Relaxed crystal structures

Bi24TcSb7Se48 (Cm), relaxed in r2SCAN+rVV10:
{"group": "Cm", "cell": {"a": 24.385, "b": 16.338, "c": 14.381, "beta": 125.5}, "sites": [["Bi", "2a", 0, 0, 0], ["Bi", "2a", 0.0673, 0, 0.5227], ["Bi", "2a", 0.2511, 0, 0.2795], ["Bi", "2a", 0.4947, 0, 0.9958], ["Bi", "2a", 0.5673, 0, 0.5237], ["Bi", "2a", 0.7527, 0, 0.2849], ["Bi", "4b", 0.0662, 0.2516, 0.5201], ["Bi", "4b", 0.1673, 0.1259, 0.4211], ["Bi", "4b", 0.1671, 0.3758, 0.4202], ["Bi", "4b", 0.2515, 0.2514, 0.2814], ["Bi", "4b", 0.3546, 0.1257, 0.1856], ["Bi", "4b", 0.3573, 0.3747, 0.1912], ["Bi", "4b", 0.4197, 0.1255, 0.6952], ["Bi", "4b", 0.4253, 0.3754, 0.7047], ["Bi", "4b", 0.496, 0.2494, 0.9996], ["Tc", "2a", 0.5816, 0, 0.8075], ["Sb", "2a", 0.1102, 0, 0.8294], ["Sb", "4b", 0.1064, 0.2549, 0.8307], ["Sb", "4b", 0.3116, 0.1257, 0.872], ["Sb", "4b", 0.3171, 0.3759, 0.8759], ["Se", "2a", 0.1215, 0, 0.245], ["Se", "2a", 0.1978, 0, 0.5904], ["Se", "2a", 0.2838, 0, 0.9651], ["Se", "2a", 0.3709, 0, 0.7801], ["Se", "2a", 0.3902, 0, 0.3408], ["Se", "2a", 0.4726, 0, 0.6282], ["Se", "2a", 0.6214, 0, 0.2415], ["Se", "2a", 0.6978, 0, 0.592], ["Se", "2a", 0.7922, 0, 0.9722], ["Se", "2a", 0.8721, 0, 0.7869], ["Se", "2a", 0.8927, 0, 0.3474], ["Se", "2a", 0.984, 0, 0.6455], ["Se", "4b", 0.0289, 0.1269, 0.3638], ["Se", "4b", 0.0287, 0.3764, 0.3616], ["Se", "4b", 0.0491, 0.1249, 0.9224], ["Se", "4b", 0.0524, 0.3885, 0.9037], ["Se", "4b", 0.1209, 0.2501, 0.2427], ["Se", "4b", 0.1309, 0.39, 0.7535], ["Se", "4b", 0.1368, 0.1254, 0.7368], ["Se", "4b", 0.1974, 0.2518, 0.5921], ["Se", "4b", 0.2229, 0.1255, 0.1117], ["Se", "4b", 0.2251, 0.3758, 0.1141], ["Se", "4b", 0.2838, 0.2509, 0.9633], ["Se", "4b", 0.2969, 0.1251, 0.4579], ["Se", "4b", 0.2984, 0.3745, 0.4611], ["Se", "4b", 0.3717, 0.2493, 0.7829], ["Se", "4b", 0.3913, 0.2487, 0.346], ["Se", "4b", 0.4373, 0.1237, 0.0577], ["Se", "4b", 0.4422, 0.3696, 0.0626], ["Se", "4b", 0.4822, 0.2517, 0.6432]]}

Bi24NbSb7Se48 (P1), relaxed in r2SCAN+rVV10:
{"group": "P1", "cell": {"a": 14.683, "b": 14.393, "c": 14.673, "alpha": 118.58, "beta": 67.73, "gamma": 119.09}, "sites": [["Bi", "1a", 0.0418, 0.6636, 0.6668], ["Bi", "1a", 0.2056, 0.3308, 0.0823], ["Bi", "1a", 0.974, 0.1436, 0.6011], ["Bi", "1a", 0.2659, 0.8396, 0.1492], ["Bi", "1a", 0.228, 0.4251, 0.8526], ["Bi", "1a", 0.0164, 0.5629, 0.8929], ["Bi", "1a", 0.5445, 0.6653, 0.1648], ["Bi", "1a", 0.7071, 0.3346, 0.5834], ["Bi", "1a", 0.4701, 0.1403, 0.0981], ["Bi", "1a", 0.7733, 0.8488, 0.6535], ["Bi", "1a", 0.7287, 0.4285, 0.3534], ["Bi", "1a", 0.5186, 0.5646, 0.3927], ["Bi", "1a", 0.2944, 0.6655, 0.4168], ["Bi", "1a", 0.4558, 0.3289, 0.83], ["Bi", "1a", 0.2209, 0.1453, 0.3483], ["Bi", "1a", 0.5203, 0.8433, 0.9011], ["Bi", "1a", 0.4795, 0.4274, 0.6021], ["Bi", "1a", 0.2697, 0.5663, 0.6439], ["Bi", "1a", 0.7907, 0.6646, 0.9196], ["Bi", "1a", 0.959, 0.3366, 0.3345], ["Bi", "1a", 0.721, 0.144, 0.8476], ["Bi", "1a", 0.0225, 0.8491, 0.4037], ["Bi", "1a", 0.9763, 0.4247, 0.1031], ["Bi", "1a", 0.768, 0.5647, 0.1446], ["Nb", "1a", 0.5612, 0.955, 0.1886], ["Sb", "1a", 0.6657, 0.0201, 0.5414], ["Sb", "1a", 0.0838, 0.9742, 0.7106], ["Sb", "1a", 0.1619, 0.018, 0.0413], ["Sb", "1a", 0.8305, 0.972, 0.9626], ["Sb", "1a", 0.916, 0.0193, 0.2931], ["Sb", "1a", 0.334, 0.9756, 0.457], ["Sb", "1a", 0.4122, 0.0172, 0.79], ["Se", "1a", 0.7647, 0.116, 0.3928], ["Se", "1a", 0.4935, 0.8989, 0.3542], ["Se", "1a", 0.173, 0.7341, 0.798], ["Se", "1a", 0.0741, 0.2568, 0.9497], ["Se", "1a", 0.3449, 0.925, 0.9739], ["Se", "1a", 0.899, 0.066, 0.7761], ["Se", "1a", 0.0973, 0.3877, 0.7231], ["Se", "1a", 0.147, 0.5999, 0.0219], ["Se", "1a", 0.4407, 0.7721, 0.0783], ["Se", "1a", 0.7867, 0.2052, 0.6724], ["Se", "1a", 0.3681, 0.4846, 0.9906], ["Se", "1a", 0.8772, 0.5063, 0.7562], ["Se", "1a", 0.2596, 0.1098, 0.8863], ["Se", "1a", 0.9867, 0.8814, 0.8639], ["Se", "1a", 0.6741, 0.7361, 0.2971], ["Se", "1a", 0.5747, 0.2591, 0.4514], ["Se", "1a", 0.8451, 0.9298, 0.4749], ["Se", "1a", 0.4087, 0.0502, 0.2674], ["Se", "1a", 0.5957, 0.3864, 0.224], ["Se", "1a", 0.651, 0.6051, 0.523], ["Se", "1a", 0.9566, 0.7894, 0.5871], ["Se", "1a", 0.2904, 0.2037, 0.1636], ["Se", "1a", 0.8689, 0.4917, 0.4934], ["Se", "1a", 0.3793, 0.5069, 0.2555], ["Se", "1a", 0.0099, 0.1096, 0.1367], ["Se", "1a", 0.7267, 0.8886, 0.1167], ["Se", "1a", 0.4257, 0.7363, 0.5476], ["Se", "1a", 0.324, 0.2567, 0.699], ["Se", "1a", 0.594, 0.9257, 0.727], ["Se", "1a", 0.148, 0.0661, 0.5267], ["Se", "1a", 0.3463, 0.3883, 0.4737], ["Se", "1a", 0.4007, 0.6058, 0.7728], ["Se", "1a", 0.7065, 0.7874, 0.8351], ["Se", "1a", 0.0451, 0.2068, 0.4144], ["Se", "1a", 0.617, 0.4896, 0.7432], ["Se", "1a", 0.1316, 0.508, 0.5036], ["Se", "1a", 0.5097, 0.1091, 0.6361], ["Se", "1a", 0.2365, 0.8832, 0.6143], ["Se", "1a", 0.9236, 0.7342, 0.0485], ["Se", "1a", 0.8242, 0.2572, 0.2043], ["Se", "1a", 0.0933, 0.93, 0.2256], ["Se", "1a", 0.6423, 0.055, 0.044], ["Se", "1a", 0.8443, 0.3866, 0.9734], ["Se", "1a", 0.9016, 0.6045, 0.2727], ["Se", "1a", 0.2039, 0.7881, 0.3382], ["Se", "1a", 0.5375, 0.2025, 0.9157], ["Se", "1a", 0.1192, 0.4905, 0.2401], ["Se", "1a", 0.628, 0.5045, 0.0066]]}

Bi24ZrSb7Se48 (P1), relaxed in r2SCAN+rVV10:
{"group": "P1", "cell": {"a": 14.712, "b": 14.224, "c": 14.762, "alpha": 119.23, "beta": 68.16, "gamma": 119.4}, "sites": [["Bi", "1a", 0.0418, 0.6636, 0.6668], ["Bi", "1a", 0.2092, 0.3379, 0.0905], ["Bi", "1a", 0.9742, 0.144, 0.5919], ["Bi", "1a", 0.2866, 0.8519, 0.159], ["Bi", "1a", 0.2274, 0.4241, 0.8579], ["Bi", "1a", 0.022, 0.5714, 0.8974], ["Bi", "1a", 0.5447, 0.6814, 0.1764], ["Bi", "1a", 0.7052, 0.3215, 0.5867], ["Bi", "1a", 0.4718, 0.1469, 0.1036], ["Bi", "1a", 0.7753, 0.8456, 0.652], ["Bi", "1a", 0.7291, 0.427, 0.359], ["Bi", "1a", 0.5163, 0.5675, 0.3985], ["Bi", "1a", 0.2895, 0.665, 0.4218], ["Bi", "1a", 0.457, 0.3358, 0.8427], ["Bi", "1a", 0.2121, 0.1465, 0.3527], ["Bi", "1a", 0.5303, 0.8518, 0.9227], ["Bi", "1a", 0.4719, 0.4248, 0.6101], ["Bi", "1a", 0.2701, 0.5726, 0.6509], ["Bi", "1a", 0.796, 0.6718, 0.9198], ["Bi", "1a", 0.9486, 0.3123, 0.3367], ["Bi", "1a", 0.7248, 0.1495, 0.8519], ["Bi", "1a", 0.0268, 0.8477, 0.4025], ["Bi", "1a", 0.9783, 0.4252, 0.1041], ["Bi", "1a", 0.7667, 0.5708, 0.1484], ["Zr", "1a", 0.6122, 1.0439, 0.2495], ["Sb", "1a", 0.6478, 0.0027, 0.5591], ["Sb", "1a", 0.0877, 0.9773, 0.7043], ["Sb", "1a", 0.1651, 0.0149, 0.0465], ["Sb", "1a", 0.8495, 0.9898, 0.9482], ["Sb", "1a", 0.8708, -0.0272, 0.2465], ["Sb", "1a", 0.3384, 0.9816, 0.4629], ["Sb", "1a", 0.41, 0.0166, 0.8041], ["Se", "1a", 0.7541, 0.1032, 0.3827], ["Se", "1a", 0.4968, 0.9043, 0.3657], ["Se", "1a", 0.1733, 0.7447, 0.8025], ["Se", "1a", 0.0763, 0.2547, 0.9546], ["Se", "1a", 0.3468, 0.9248, 0.9775], ["Se", "1a", 0.9014, 0.0665, 0.7838], ["Se", "1a", 0.0977, 0.3969, 0.7297], ["Se", "1a", 0.1454, 0.5989, 0.0342], ["Se", "1a", 0.4838, 0.8236, 0.1084], ["Se", "1a", 0.7884, 0.2011, 0.6672], ["Se", "1a", 0.3675, 0.4966, 0.9989], ["Se", "1a", 0.8803, 0.5088, 0.7632], ["Se", "1a", 0.2635, 0.1124, 0.8962], ["Se", "1a", 0.9905, 0.8879, 0.8619], ["Se", "1a", 0.6761, 0.7447, 0.3061], ["Se", "1a", 0.5777, 0.2351, 0.4423], ["Se", "1a", 0.8454, 0.9191, 0.4803], ["Se", "1a", 0.4186, 0.0725, 0.281], ["Se", "1a", 0.5993, 0.3925, 0.2287], ["Se", "1a", 0.6475, 0.5985, 0.5271], ["Se", "1a", 0.9576, 0.7851, 0.5847], ["Se", "1a", 0.2885, 0.2083, 0.1725], ["Se", "1a", 0.8665, 0.479, 0.4961], ["Se", "1a", 0.3822, 0.5119, 0.2582], ["Se", "1a", 0.012, 0.1074, 0.1359], ["Se", "1a", 0.7306, 0.9002, 0.1267], ["Se", "1a", 0.4256, 0.7434, 0.5516], ["Se", "1a", 0.3236, 0.2536, 0.7079], ["Se", "1a", 0.5961, 0.9267, 0.7258], ["Se", "1a", 0.1514, 0.0685, 0.5307], ["Se", "1a", 0.345, 0.3952, 0.4804], ["Se", "1a", 0.4053, 0.5993, 0.776], ["Se", "1a", 0.7101, 0.7921, 0.8448], ["Se", "1a", 0.0308, 0.1876, 0.4128], ["Se", "1a", 0.6186, 0.4833, 0.7397], ["Se", "1a", 0.1331, 0.5044, 0.5093], ["Se", "1a", 0.5091, 0.1072, 0.6483], ["Se", "1a", 0.2377, 0.8854, 0.6151], ["Se", "1a", 0.9238, 0.7482, 0.0571], ["Se", "1a", 0.8079, 0.2343, 0.2089], ["Se", "1a", 0.1064, 0.9202, 0.2222], ["Se", "1a", 0.6524, 0.0756, 0.0432], ["Se", "1a", 0.8487, 0.3954, 0.9751], ["Se", "1a", 0.8963, 0.5987, 0.2777], ["Se", "1a", 0.2126, 0.7897, 0.3381], ["Se", "1a", 0.5425, 0.2092, 0.9237], ["Se", "1a", 0.1056, 0.4809, 0.2502], ["Se", "1a", 0.6291, 0.517, 0.0124]]}

Bi24PtSb7Se48 (Cm), relaxed in r2SCAN+rVV10:
{"group": "Cm", "cell": {"a": 24.354, "b": 16.32, "c": 14.403, "beta": 125.46}, "sites": [["Bi", "2a", 0, 0, 0], ["Bi", "2a", 0.0696, 0, 0.529], ["Bi", "2a", 0.2492, 0, 0.2783], ["Bi", "2a", 0.4907, 0, 0.9979], ["Bi", "2a", 0.5656, 0, 0.526], ["Bi", "2a", 0.7514, 0, 0.2855], ["Bi", "4b", 0.0639, 0.2509, 0.5186], ["Bi", "4b", 0.1655, 0.3762, 0.4207], ["Bi", "4b", 0.1657, 0.1264, 0.4206], ["Bi", "4b", 0.2501, 0.2519, 0.2812], ["Bi", "4b", 0.3541, 0.1258, 0.1873], ["Bi", "4b", 0.3567, 0.3755, 0.1927], ["Bi", "4b", 0.4176, 0.1234, 0.6907], ["Bi", "4b", 0.4246, 0.375, 0.7048], ["Bi", "4b", 0.4949, 0.2497, 0.9991], ["Pt", "2a", 0.5861, 0, 0.8179], ["Sb", "2a", 0.1125, 0, 0.8292], ["Sb", "4b", 0.1039, 0.2612, 0.8331], ["Sb", "4b", 0.3078, 0.1256, 0.8694], ["Sb", "4b", 0.3175, 0.3749, 0.8768], ["Se", "2a", 0.1196, 0, 0.2452], ["Se", "2a", 0.1986, 0, 0.5898], ["Se", "2a", 0.2821, 0, 0.9658], ["Se", "2a", 0.37, 0, 0.7803], ["Se", "2a", 0.3887, 0, 0.3417], ["Se", "2a", 0.4678, 0, 0.6231], ["Se", "2a", 0.6195, 0, 0.2424], ["Se", "2a", 0.6961, 0, 0.5926], ["Se", "2a", 0.7946, 0, 0.9764], ["Se", "2a", 0.8721, 0, 0.7871], ["Se", "2a", 0.8914, 0, 0.3489], ["Se", "2a", 0.9842, 0, 0.6479], ["Se", "4b", 0.0273, 0.3768, 0.3625], ["Se", "4b", 0.0279, 0.1259, 0.365], ["Se", "4b", 0.0483, 0.1269, 0.9229], ["Se", "4b", 0.0528, 0.3901, 0.9003], ["Se", "4b", 0.1195, 0.2508, 0.2428], ["Se", "4b", 0.1327, 0.3922, 0.7571], ["Se", "4b", 0.1366, 0.1245, 0.7358], ["Se", "4b", 0.1959, 0.2519, 0.5924], ["Se", "4b", 0.222, 0.1263, 0.1116], ["Se", "4b", 0.2243, 0.3759, 0.1149], ["Se", "4b", 0.2836, 0.2507, 0.964], ["Se", "4b", 0.2951, 0.1243, 0.4561], ["Se", "4b", 0.2972, 0.3747, 0.4615], ["Se", "4b", 0.3704, 0.2504, 0.7847], ["Se", "4b", 0.3904, 0.2488, 0.347], ["Se", "4b", 0.435, 0.1228, 0.0566], ["Se", "4b", 0.4428, 0.3694, 0.0639], ["Se", "4b", 0.4815, 0.2506, 0.643]]}

AgBi24Sb7Se48 (Cm), relaxed in r2SCAN+rVV10:
{"group": "Cm", "cell": {"a": 24.235, "b": 16.395, "c": 14.406, "beta": 125.4}, "sites": [["Ag", "2a", 0, 0, 0], ["Bi", "2a", 0.0716, 0, 0.2963], ["Bi", "2a", 0.1369, 0, 0.8098], ["Bi", "2a", 0.3807, 0, 0.5224], ["Bi", "2a", 0.5758, 0, 0.3072], ["Bi", "2a", 0.6433, 0, 0.8153], ["Bi", "2a", 0.882, 0, 0.5272], ["Bi", "4b", 0.0713, 0.2515, 0.2981], ["Bi", "4b", 0.1394, 0.2497, 0.8133], ["Bi", "4b", 0.2012, 0.1214, 0.1009], ["Bi", "4b", 0.2101, 0.3739, 0.1045], ["Bi", "4b", 0.2776, 0.1234, 0.6204], ["Bi", "4b", 0.2812, 0.3731, 0.6271], ["Bi", "4b", 0.3822, 0.2491, 0.5258], ["Bi", "4b", 0.4651, 0.3746, 0.3887], ["Bi", "4b", 0.4666, 0.1235, 0.3923], ["Sb", "2a", 0.5303, 0, 0.9842], ["Sb", "4b", 0.0216, 0.2523, 0.9839], ["Sb", "4b", 0.3185, 0.1225, 0.9342], ["Sb", "4b", 0.3276, 0.3702, 0.9449], ["Se", "2a", 0.0121, 0, 0.564], ["Se", "2a", 0.1331, 0, 0.1393], ["Se", "2a", 0.2406, 0, 0.4603], ["Se", "2a", 0.2626, 0, 0.024], ["Se", "2a", 0.3498, 0, 0.8425], ["Se", "2a", 0.4406, 0, 0.2246], ["Se", "2a", 0.5138, 0, 0.5717], ["Se", "2a", 0.6546, 0, 0.1696], ["Se", "2a", 0.7431, 0, 0.4708], ["Se", "2a", 0.7657, 0, 0.032], ["Se", "2a", 0.864, 0, 0.8624], ["Se", "2a", 0.9381, 0, 0.2203], ["Se", "4b", 0.0132, 0.2498, 0.5665], ["Se", "4b", 0.0842, 0.1274, 0.8822], ["Se", "4b", 0.0862, 0.3764, 0.8895], ["Se", "4b", 0.1058, 0.1248, 0.4515], ["Se", "4b", 0.1073, 0.3761, 0.4603], ["Se", "4b", 0.1501, 0.2494, 0.165], ["Se", "4b", 0.1957, 0.1256, 0.7474], ["Se", "4b", 0.2041, 0.3778, 0.7572], ["Se", "4b", 0.2423, 0.2512, 0.4673], ["Se", "4b", 0.2638, 0.247, 0.0285], ["Se", "4b", 0.3341, 0.125, 0.3471], ["Se", "4b", 0.3348, 0.3748, 0.3503], ["Se", "4b", 0.3514, 0.2479, 0.8437], ["Se", "4b", 0.41, 0.1233, 0.6936], ["Se", "4b", 0.4127, 0.3741, 0.6956], ["Se", "4b", 0.4384, 0.2453, 0.2247], ["Se", "4b", 0.4941, 0.3588, 0.0846], ["Se", "4b", 0.4989, 0.1215, 0.0768]]}

Bi24HfSb7Se48 (Cm), relaxed in r2SCAN+rVV10:
{"group": "Cm", "cell": {"a": 24.452, "b": 16.473, "c": 14.35, "beta": 125.57}, "sites": [["Bi", "2a", 0, 0, 0], ["Bi", "2a", 0.0667, 0, 0.5248], ["Bi", "2a", 0.2529, 0, 0.2848], ["Bi", "2a", 0.4926, 0, 0.9997], ["Bi", "2a", 0.5666, 0, 0.522], ["Bi", "2a", 0.7527, 0, 0.287], ["Bi", "4b", 0.0668, 0.2501, 0.5229], ["Bi", "4b", 0.1664, 0.3755, 0.4217], ["Bi", "4b", 0.1669, 0.1256, 0.4231], ["Bi", "4b", 0.252, 0.2517, 0.2849], ["Bi", "4b", 0.3533, 0.1259, 0.1852], ["Bi", "4b", 0.3572, 0.3746, 0.1939], ["Bi", "4b", 0.4184, 0.1264, 0.6997], ["Bi", "4b", 0.4246, 0.3753, 0.706], ["Bi", "4b", 0.4954, 0.2511, 0.0026], ["Hf", "2a", 0.5793, 0, 0.8095], ["Sb", "2a", 0.1086, 0, 0.8326], ["Sb", "4b", 0.1054, 0.2536, 0.8312], ["Sb", "4b", 0.3104, 0.1256, 0.8741], ["Sb", "4b", 0.3161, 0.3761, 0.8795], ["Se", "2a", 0.123, 0, 0.2467], ["Se", "2a", 0.1969, 0, 0.5932], ["Se", "2a", 0.2846, 0, 0.9669], ["Se", "2a", 0.3697, 0, 0.7815], ["Se", "2a", 0.3907, 0, 0.3389], ["Se", "2a", 0.4656, 0, 0.6227], ["Se", "2a", 0.621, 0, 0.2443], ["Se", "2a", 0.697, 0, 0.5933], ["Se", "2a", 0.7933, 0, 0.9763], ["Se", "2a", 0.8731, 0, 0.7865], ["Se", "2a", 0.8917, 0, 0.3491], ["Se", "2a", 0.9837, 0, 0.6478], ["Se", "4b", 0.0286, 0.1262, 0.3666], ["Se", "4b", 0.0289, 0.3748, 0.3641], ["Se", "4b", 0.0494, 0.1263, 0.9238], ["Se", "4b", 0.0526, 0.387, 0.9134], ["Se", "4b", 0.1212, 0.2498, 0.2457], ["Se", "4b", 0.1332, 0.3865, 0.7543], ["Se", "4b", 0.1357, 0.1263, 0.742], ["Se", "4b", 0.1973, 0.2509, 0.5935], ["Se", "4b", 0.2227, 0.1244, 0.1161], ["Se", "4b", 0.2254, 0.3755, 0.1168], ["Se", "4b", 0.2859, 0.2518, 0.9673], ["Se", "4b", 0.2965, 0.127, 0.4628], ["Se", "4b", 0.2977, 0.3752, 0.4625], ["Se", "4b", 0.3715, 0.2501, 0.7842], ["Se", "4b", 0.3907, 0.2482, 0.3468], ["Se", "4b", 0.4369, 0.124, 0.0594], ["Se", "4b", 0.4423, 0.3719, 0.064], ["Se", "4b", 0.4817, 0.2498, 0.6448]]}

Bi24RhSb7Se48 (Cm), relaxed in r2SCAN+rVV10:
{"group": "Cm", "cell": {"a": 24.352, "b": 16.325, "c": 14.399, "beta": 125.54}, "sites": [["Bi", "2a", 0, 0, 0], ["Bi", "2a", 0.0708, 0, 0.5299], ["Bi", "2a", 0.2487, 0, 0.2763], ["Bi", "2a", 0.4906, 0, 0.9977], ["Bi", "2a", 0.5655, 0, 0.5232], ["Bi", "2a", 0.7521, 0, 0.285], ["Bi", "4b", 0.0651, 0.2515, 0.5196], ["Bi", "4b", 0.1661, 0.1264, 0.4203], ["Bi", "4b", 0.1664, 0.3762, 0.4204], ["Bi", "4b", 0.2505, 0.2516, 0.2803], ["Bi", "4b", 0.3557, 0.1257, 0.1895], ["Bi", "4b", 0.3573, 0.3756, 0.1918], ["Bi", "4b", 0.4176, 0.1243, 0.6906], ["Bi", "4b", 0.4254, 0.3754, 0.705], ["Bi", "4b", 0.4955, 0.2493, 0.9984], ["Rh", "2a", 0.5846, 0, 0.8151], ["Sb", "2a", 0.1136, 0, 0.8291], ["Sb", "4b", 0.1036, 0.2625, 0.8326], ["Sb", "4b", 0.3073, 0.1255, 0.8688], ["Sb", "4b", 0.3179, 0.375, 0.8763], ["Se", "2a", 0.1199, 0, 0.245], ["Se", "2a", 0.1996, 0, 0.5895], ["Se", "2a", 0.2826, 0, 0.9663], ["Se", "2a", 0.3703, 0, 0.7794], ["Se", "2a", 0.3896, 0, 0.3449], ["Se", "2a", 0.4775, 0, 0.6365], ["Se", "2a", 0.6203, 0, 0.2419], ["Se", "2a", 0.6966, 0, 0.5919], ["Se", "2a", 0.7937, 0, 0.974], ["Se", "2a", 0.8719, 0, 0.7869], ["Se", "2a", 0.8923, 0, 0.3483], ["Se", "2a", 0.985, 0, 0.6477], ["Se", "4b", 0.0277, 0.3763, 0.3612], ["Se", "4b", 0.029, 0.1263, 0.3655], ["Se", "4b", 0.0489, 0.1265, 0.9234], ["Se", "4b", 0.0521, 0.3895, 0.899], ["Se", "4b", 0.1202, 0.2507, 0.2422], ["Se", "4b", 0.1302, 0.392, 0.7532], ["Se", "4b", 0.1373, 0.1241, 0.7352], ["Se", "4b", 0.1969, 0.252, 0.5923], ["Se", "4b", 0.223, 0.1265, 0.1109], ["Se", "4b", 0.2246, 0.3762, 0.1136], ["Se", "4b", 0.2839, 0.2506, 0.9641], ["Se", "4b", 0.2959, 0.1238, 0.4545], ["Se", "4b", 0.2979, 0.3745, 0.4609], ["Se", "4b", 0.3711, 0.2498, 0.7834], ["Se", "4b", 0.3912, 0.2495, 0.3471], ["Se", "4b", 0.4351, 0.1229, 0.0558], ["Se", "4b", 0.4431, 0.3692, 0.0637], ["Se", "4b", 0.4813, 0.2513, 0.6422]]}

Bi24IrSb7Se48 (Cm), relaxed in r2SCAN+rVV10:
{"group": "Cm", "cell": {"a": 24.333, "b": 16.326, "c": 14.414, "beta": 125.52}, "sites": [["Bi", "2a", 0, 0, 0], ["Bi", "2a", 0.0702, 0, 0.5291], ["Bi", "2a", 0.2482, 0, 0.2755], ["Bi", "2a", 0.4911, 0, 0.9973], ["Bi", "2a", 0.5656, 0, 0.5241], ["Bi", "2a", 0.752, 0, 0.2856], ["Bi", "4b", 0.0648, 0.2518, 0.5195], ["Bi", "4b", 0.1661, 0.1263, 0.4206], ["Bi", "4b", 0.1664, 0.3762, 0.4207], ["Bi", "4b", 0.2504, 0.2515, 0.2805], ["Bi", "4b", 0.3558, 0.1257, 0.1898], ["Bi", "4b", 0.3572, 0.3756, 0.1925], ["Bi", "4b", 0.4166, 0.125, 0.6903], ["Bi", "4b", 0.4251, 0.3755, 0.7054], ["Bi", "4b", 0.4953, 0.2498, 0.9995], ["Ir", "2a", 0.5847, 0, 0.814], ["Sb", "2a", 0.1132, 0, 0.829], ["Sb", "4b", 0.1039, 0.261, 0.8326], ["Sb", "4b", 0.3077, 0.1254, 0.8698], ["Sb", "4b", 0.3175, 0.3749, 0.8768], ["Se", "2a", 0.1195, 0, 0.2454], ["Se", "2a", 0.1993, 0, 0.5897], ["Se", "2a", 0.2826, 0, 0.9668], ["Se", "2a", 0.3703, 0, 0.7801], ["Se", "2a", 0.3892, 0, 0.3446], ["Se", "2a", 0.4768, 0, 0.637], ["Se", "2a", 0.6202, 0, 0.2422], ["Se", "2a", 0.6966, 0, 0.5919], ["Se", "2a", 0.794, 0, 0.9755], ["Se", "2a", 0.8718, 0, 0.7876], ["Se", "2a", 0.8924, 0, 0.3487], ["Se", "2a", 0.9846, 0, 0.6479], ["Se", "4b", 0.0276, 0.3766, 0.3615], ["Se", "4b", 0.0288, 0.1264, 0.3656], ["Se", "4b", 0.0488, 0.1264, 0.9235], ["Se", "4b", 0.0524, 0.3906, 0.8972], ["Se", "4b", 0.12, 0.2506, 0.2427], ["Se", "4b", 0.131, 0.3918, 0.7544], ["Se", "4b", 0.137, 0.1241, 0.735], ["Se", "4b", 0.1967, 0.2522, 0.5924], ["Se", "4b", 0.2229, 0.1268, 0.1108], ["Se", "4b", 0.2245, 0.3763, 0.1144], ["Se", "4b", 0.2839, 0.2505, 0.9647], ["Se", "4b", 0.2958, 0.1232, 0.4541], ["Se", "4b", 0.2979, 0.3742, 0.4613], ["Se", "4b", 0.3709, 0.2502, 0.7846], ["Se", "4b", 0.3911, 0.2494, 0.3474], ["Se", "4b", 0.4354, 0.1227, 0.0564], ["Se", "4b", 0.4429, 0.3693, 0.0641], ["Se", "4b", 0.4812, 0.2514, 0.6428]]}
